Relaxed structures from a DFT study of SiCl2 adsorbed on Si-terminated hexagonal MoSi2(10-11)

They can include metastable forms and reference structures, such as a clean host or a free molecule. Learned potentials proposed many of the starting structures, and made any amorphous part.

A slab (Cl2Mo18Si43), relaxed in rev-vdW-DF2 with the first 27 atoms held:
63
Lattice="10.3614 0 0 -1.1248 10.3002 0 0 0 22.5" pbc="T T F"
Si 4.466 0.665 6
Si 9.451 2.389 6.018
Si 7.545 4.098 6
Si 2.169 5.822 6.018
Si 0.262 7.532 6
Si 5.248 9.255 6.018
Si 1.502 1.751 6.596
Si 4.58 5.184 6.596
Si 7.659 8.617 6.596
Si 7.383 1.099 7.139
Mo 5.476 2.832 7.148
Si 0.1 4.532 7.139
Mo 8.555 6.265 7.148
Si 3.179 7.965 7.139
Mo 1.273 9.699 7.148
Mo 9.818 0.487 7.717
Mo 2.536 3.92 7.717
Mo 5.614 7.354 7.717
Si 3.408 1.566 8.296
Mo 8.417 3.292 8.287
Si 6.487 4.999 8.296
Mo 1.134 6.726 8.287
Si -0.796 8.433 8.296
Mo 4.213 10.159 8.287
Si 0.491 2.657 8.839
Si 3.57 6.09 8.839
Si 6.649 9.524 8.839
Si 1.388 0.372 9.372
Si 6.37 2.102 9.418
Si 4.472 3.803 9.373
Si 9.447 5.527 9.42
Si 7.54 7.253 9.361
Si 2.156 8.969 9.426
Si 8.768 1.476 10.079
Si 1.485 4.913 10.06
Si 4.561 8.339 10.08
Mo 2.341 2.561 10.483
Mo 5.449 5.98 10.514
Mo 8.501 9.425 10.472
Si 4.262 0.823 10.571
Si 7.34 4.28 10.632
Si 0.063 7.705 10.601
Mo 9.777 3.626 11.139
Mo 6.694 0.19 11.172
Mo 2.494 7.056 11.15
Mo 5.234 3.013 11.604
Mo 1.05 9.928 11.609
Mo 8.369 6.521 11.651
Si 3.348 4.702 11.847
Si 6.46 8.151 11.842
Si 0.31 1.289 11.85
Si 7.652 2.371 12.212
Si 0.417 5.797 12.213
Si 3.438 9.289 12.242
Si 8.765 0.037 12.826
Si 3.197 1.731 12.825
Si 4.481 6.953 12.798
Si 9.382 8.675 12.837
Si 1.456 3.464 12.858
Si 5.796 4.989 13.003
Si 7.819 5.902 14.003
Cl 8.735 4.352 15.08
Cl 7.302 7.234 15.523

A slab (Cl2Mo18Si43), relaxed in rev-vdW-DF2 with the first 27 atoms held:
63
Lattice="10.3614 0 0 -1.1248 10.3002 0 0 0 22.5" pbc="T T F"
Si 4.466 0.665 6
Si 9.451 2.389 6.018
Si 7.545 4.098 6
Si 2.169 5.822 6.018
Si 0.262 7.532 6
Si 5.248 9.255 6.018
Si 1.502 1.751 6.596
Si 4.58 5.184 6.596
Si 7.659 8.617 6.596
Si 7.383 1.099 7.139
Mo 5.476 2.832 7.148
Si 0.1 4.532 7.139
Mo 8.555 6.265 7.148
Si 3.179 7.965 7.139
Mo 1.273 9.699 7.148
Mo 9.818 0.487 7.717
Mo 2.536 3.92 7.717
Mo 5.614 7.354 7.717
Si 3.408 1.566 8.296
Mo 8.417 3.292 8.287
Si 6.487 4.999 8.296
Mo 1.134 6.726 8.287
Si -0.796 8.433 8.296
Mo 4.213 10.159 8.287
Si 0.491 2.657 8.839
Si 3.57 6.09 8.839
Si 6.649 9.524 8.839
Si 4.463 3.808 9.344
Si 1.39 0.373 9.363
Si 6.358 2.097 9.44
Si 9.449 5.537 9.428
Si 7.547 7.241 9.375
Si 2.163 8.957 9.425
Si 8.764 1.484 10.087
Si 1.496 4.911 10.078
Si 4.578 8.345 10.103
Mo 2.386 2.552 10.488
Mo 5.428 5.975 10.465
Mo 8.465 9.429 10.502
Si 4.242 0.775 10.575
Si 7.37 4.28 10.566
Si 0.066 7.705 10.57
Mo 9.824 3.631 11.188
Mo 2.509 7.053 11.173
Mo 6.664 0.209 11.262
Mo 5.291 3.077 11.615
Mo 8.338 6.483 11.608
Mo 1.024 9.908 11.576
Si 0.276 1.248 11.842
Si 3.399 4.727 11.816
Si 6.46 8.145 11.884
Si 7.768 2.491 12.235
Si 0.378 5.888 12.236
Si 3.335 9.166 12.455
Si 1.552 3.5 12.845
Si 6.309 5.192 12.828
Si 4.58 6.852 12.802
Si 9.397 8.578 12.827
Si 8.788 0.026 12.913
Si 3.024 1.616 12.86
Si 5.645 1.33 13.295
Cl 3.281 9.119 14.626
Cl 6.267 1.556 15.259

A slab (Cl2Mo18Si43), relaxed in rev-vdW-DF2 with the first 27 atoms held:
63
Lattice="10.3614 0 0 -1.1248 10.3002 0 0 0 22.5" pbc="T T F"
Si 4.466 0.665 6
Si 9.451 2.389 6.018
Si 7.545 4.098 6
Si 2.169 5.822 6.018
Si 0.262 7.532 6
Si 5.248 9.255 6.018
Si 1.502 1.751 6.596
Si 4.58 5.184 6.596
Si 7.659 8.617 6.596
Si 7.383 1.099 7.139
Mo 5.476 2.832 7.148
Si 0.1 4.532 7.139
Mo 8.555 6.265 7.148
Si 3.179 7.965 7.139
Mo 1.273 9.699 7.148
Mo 9.818 0.487 7.717
Mo 2.536 3.92 7.717
Mo 5.614 7.354 7.717
Si 3.408 1.566 8.296
Mo 8.417 3.292 8.287
Si 6.487 4.999 8.296
Mo 1.134 6.726 8.287
Si -0.796 8.433 8.296
Mo 4.213 10.159 8.287
Si 0.491 2.657 8.839
Si 3.57 6.09 8.839
Si 6.649 9.524 8.839
Si 1.407 0.354 9.347
Si 6.362 2.104 9.416
Si 4.476 3.803 9.361
Si 9.42 5.554 9.431
Si 7.543 7.236 9.396
Si 2.168 8.956 9.413
Si 1.458 4.913 10.043
Si 8.741 1.491 10.095
Si 4.567 8.33 10.064
Mo 2.327 2.557 10.509
Mo 5.452 5.968 10.511
Mo 8.505 9.444 10.48
Si 4.276 0.813 10.562
Si 0.074 7.692 10.598
Si 7.351 4.253 10.652
Mo 9.8 3.631 11.116
Mo 2.516 7.061 11.144
Mo 6.718 0.165 11.164
Mo 5.207 3.033 11.611
Mo 1.084 9.89 11.596
Si 0.366 1.204 11.686
Mo 8.408 6.522 11.66
Si 3.303 4.709 11.761
Si 6.434 8.106 11.805
Si 0.462 5.822 12.24
Si 3.476 9.292 12.238
Si 7.507 2.328 12.284
Si 3.213 1.693 12.822
Si 4.473 6.97 12.836
Si -0.938 8.653 12.826
Si 1.462 3.473 12.885
Si 7.58 10.253 12.868
Si 5.623 4.974 13
Si 9.532 2.332 13.445
Cl 7.541 5.581 13.933
Cl 9.535 2.634 15.503

A slab (Cl2Mo18Si43), relaxed in rev-vdW-DF2 with the first 27 atoms held:
63
Lattice="10.3614 0 0 -1.1248 10.3002 0 0 0 22.5" pbc="T T F"
Si 4.466 0.665 6
Si 9.451 2.389 6.018
Si 7.545 4.098 6
Si 2.169 5.822 6.018
Si 0.262 7.532 6
Si 5.248 9.255 6.018
Si 1.502 1.751 6.596
Si 4.58 5.184 6.596
Si 7.659 8.617 6.596
Si 7.383 1.099 7.139
Mo 5.476 2.832 7.148
Si 0.1 4.532 7.139
Mo 8.555 6.265 7.148
Si 3.179 7.965 7.139
Mo 1.273 9.699 7.148
Mo 9.818 0.487 7.717
Mo 2.536 3.92 7.717
Mo 5.614 7.354 7.717
Si 3.408 1.566 8.296
Mo 8.417 3.292 8.287
Si 6.487 4.999 8.296
Mo 1.134 6.726 8.287
Si -0.796 8.433 8.296
Mo 4.213 10.159 8.287
Si 0.491 2.657 8.839
Si 3.57 6.09 8.839
Si 6.649 9.524 8.839
Si 1.394 0.37 9.373
Si 6.368 2.093 9.42
Si 4.461 3.82 9.361
Si 9.438 5.536 9.426
Si 7.545 7.239 9.372
Si 2.166 8.969 9.418
Si 8.767 1.479 10.06
Si 1.481 4.906 10.081
Si 4.564 8.343 10.079
Mo 2.369 2.547 10.514
Mo 5.422 5.992 10.472
Mo 8.499 9.428 10.483
Si 4.261 0.847 10.632
Si 7.345 4.272 10.601
Si 0.058 7.689 10.572
Mo 6.698 0.192 11.139
Mo 9.775 3.623 11.149
Mo 2.491 7.056 11.173
Mo 8.332 6.494 11.61
Mo 1.031 9.88 11.604
Mo 5.289 3.087 11.652
Si 0.269 1.269 11.847
Si 3.381 4.717 11.841
Si 6.47 8.157 11.85
Si 7.698 2.364 12.214
Si 0.359 5.855 12.242
Si 3.449 9.239 12.212
Si 1.399 3.519 12.798
Si 6.302 5.242 12.837
Si 4.563 6.905 12.825
Si 9.354 8.597 12.825
Si 8.74 0.032 12.859
Si 2.713 1.554 13.005
Si 4.735 2.466 14.003
Cl 5.648 0.916 15.081
Cl 4.216 3.801 15.52

A slab (Cl2Mo18Si43), relaxed in rev-vdW-DF2 with the first 27 atoms held:
63
Lattice="10.3614 0 0 -1.1248 10.3002 0 0 0 22.5" pbc="T T F"
Si 4.466 0.665 6
Si 9.451 2.389 6.018
Si 7.545 4.098 6
Si 2.169 5.822 6.018
Si 0.262 7.532 6
Si 5.248 9.255 6.018
Si 1.502 1.751 6.596
Si 4.58 5.184 6.596
Si 7.659 8.617 6.596
Si 7.383 1.099 7.139
Mo 5.476 2.832 7.148
Si 0.1 4.532 7.139
Mo 8.555 6.265 7.148
Si 3.179 7.965 7.139
Mo 1.273 9.699 7.148
Mo 9.818 0.487 7.717
Mo 2.536 3.92 7.717
Mo 5.614 7.354 7.717
Si 3.408 1.566 8.296
Mo 8.417 3.292 8.287
Si 6.487 4.999 8.296
Mo 1.134 6.726 8.287
Si -0.796 8.433 8.296
Mo 4.213 10.159 8.287
Si 0.491 2.657 8.839
Si 3.57 6.09 8.839
Si 6.649 9.524 8.839
Si 1.385 0.376 9.373
Si 6.355 2.087 9.422
Si 4.465 3.807 9.381
Si 9.45 5.541 9.426
Si 7.545 7.236 9.38
Si 2.161 8.987 9.419
Si 8.771 1.471 10.08
Si 1.489 4.909 10.082
Si 4.556 8.346 10.075
Mo 2.336 2.558 10.477
Si 7.369 4.249 10.509
Mo 8.496 9.422 10.478
Si 4.274 0.835 10.585
Mo 5.421 5.978 10.564
Si 0.06 7.711 10.58
Mo 2.458 7.081 11.136
Mo 6.709 0.182 11.21
Mo 9.79 3.616 11.173
Mo 5.263 3.028 11.607
Mo 8.352 6.468 11.617
Mo 1.055 9.926 11.605
Si 0.317 1.276 11.836
Si 6.468 8.126 11.806
Si 3.385 4.711 11.852
Si 7.656 2.438 12.226
Si 0.394 5.848 12.226
Si 3.427 9.293 12.266
Si 3.216 1.735 12.822
Si 1.509 3.465 12.832
Si 6.568 4.956 12.799
Si 4.39 7.029 12.762
Si 9.409 8.597 12.818
Si 7.638 10.284 12.826
Si 5.39 5.959 14.588
Cl 4.229 4.743 15.783
Cl 6.429 7.24 15.831
